Relaxed point defects in HfZr3O8 (I-42m)

Each is one defect in a periodic cell, named by the atoms that it adds and removes. Nearby atoms may have rearranged, and its site needn't be the most stable one. Unless it was free, the lattice is the bulk crystal's, which may come from another functional.

One O vacancy (Hf8O63Zr24), relaxed in r2SCAN:
95
Lattice="-10.1689 0 0 0 -10.1689 0 15.2533 15.2533 10.4438" pbc="T T T"
Hf -5.129 -5.129 0.037
Zr -2.522 -2.522 0.01
O -3.822 -3.822 0.914
O -6.395 -6.395 1.046
O -1.306 -6.318 1.019
O 1.268 -3.829 1.004
O -6.318 -1.306 1.019
O -1.232 -1.232 1.038
O -3.829 1.268 1.004
O 1.256 1.256 1.043
O 1.226 -6.351 1.579
O -3.857 -6.349 1.578
O -6.349 -3.857 1.578
O -1.278 -3.788 1.576
O -3.788 -1.278 1.576
O 1.309 -1.294 1.579
O -6.351 1.226 1.579
O -1.294 1.309 1.579
Zr -2.539 -5.093 2.587
Zr 2.523 -5.098 2.614
Zr -5.093 -2.539 2.587
Zr 0.002 -2.535 2.608
Zr -2.535 0.002 2.608
Zr 2.535 -0.007 2.628
Zr -5.098 2.523 2.614
Zr -0.007 2.535 2.628
O -3.829 -3.829 3.586
O 1.259 -3.818 3.634
O 3.815 -1.278 3.628
O -3.818 1.259 3.634
O -1.278 3.815 3.628
O -1.259 -1.259 3.652
O 1.269 1.269 3.68
O 3.796 3.796 3.651
O -1.287 -3.804 4.189
O 3.795 -3.816 4.19
O -3.804 -1.287 4.189
O 1.284 -1.271 4.207
O -1.271 1.284 4.207
O 3.801 1.27 4.206
O -3.816 3.795 4.19
O 1.27 3.801 4.206
Hf -2.534 -2.534 5.218
Zr 0.011 0.011 5.239
Zr 5.094 -0.007 5.221
Hf 2.546 2.546 5.235
Hf 7.629 2.555 5.224
Zr -0.007 5.094 5.221
Zr 5.083 5.083 5.206
Hf 2.555 7.629 5.224
O 6.373 1.275 6.243
O 8.839 3.869 6.216
O 1.275 6.373 6.243
O 6.363 6.363 6.208
O 3.869 8.839 6.216
O 1.286 1.286 6.331
O 3.802 3.802 6.251
O 8.904 8.904 6.25
O 3.831 1.258 6.802
O 8.907 1.291 6.806
O 1.258 3.831 6.802
O 6.335 3.816 6.799
O 3.816 6.335 6.799
O 8.896 6.39 6.801
O 1.291 8.907 6.806
O 6.39 8.896 6.801
Zr 5.085 2.544 7.821
Zr 2.544 5.085 7.821
Zr 7.642 5.076 7.815
Zr 5.076 7.642 7.815
Zr 10.176 7.644 7.816
Zr 7.644 10.176 7.816
Zr 10.238 2.501 7.881
Zr 2.501 10.238 7.881
O 3.81 3.81 8.872
O 8.889 3.829 8.856
O 6.354 6.354 8.856
O 11.445 6.373 8.86
O 3.829 8.889 8.856
O 8.918 8.918 8.881
O 6.373 11.445 8.86
O 6.345 3.815 9.418
O 11.391 3.759 9.414
O 3.815 6.345 9.418
O 8.906 6.36 9.416
O 6.36 8.906 9.416
O 11.481 9.009 9.416
O 3.759 11.391 9.414
O 9.009 11.481 9.416
Hf 5.091 5.091 10.423
Hf 10.151 5.077 10.434
Zr 7.602 7.602 10.43
Zr 12.712 7.633 10.43
Hf 5.077 10.151 10.434
Zr 7.633 12.712 10.43
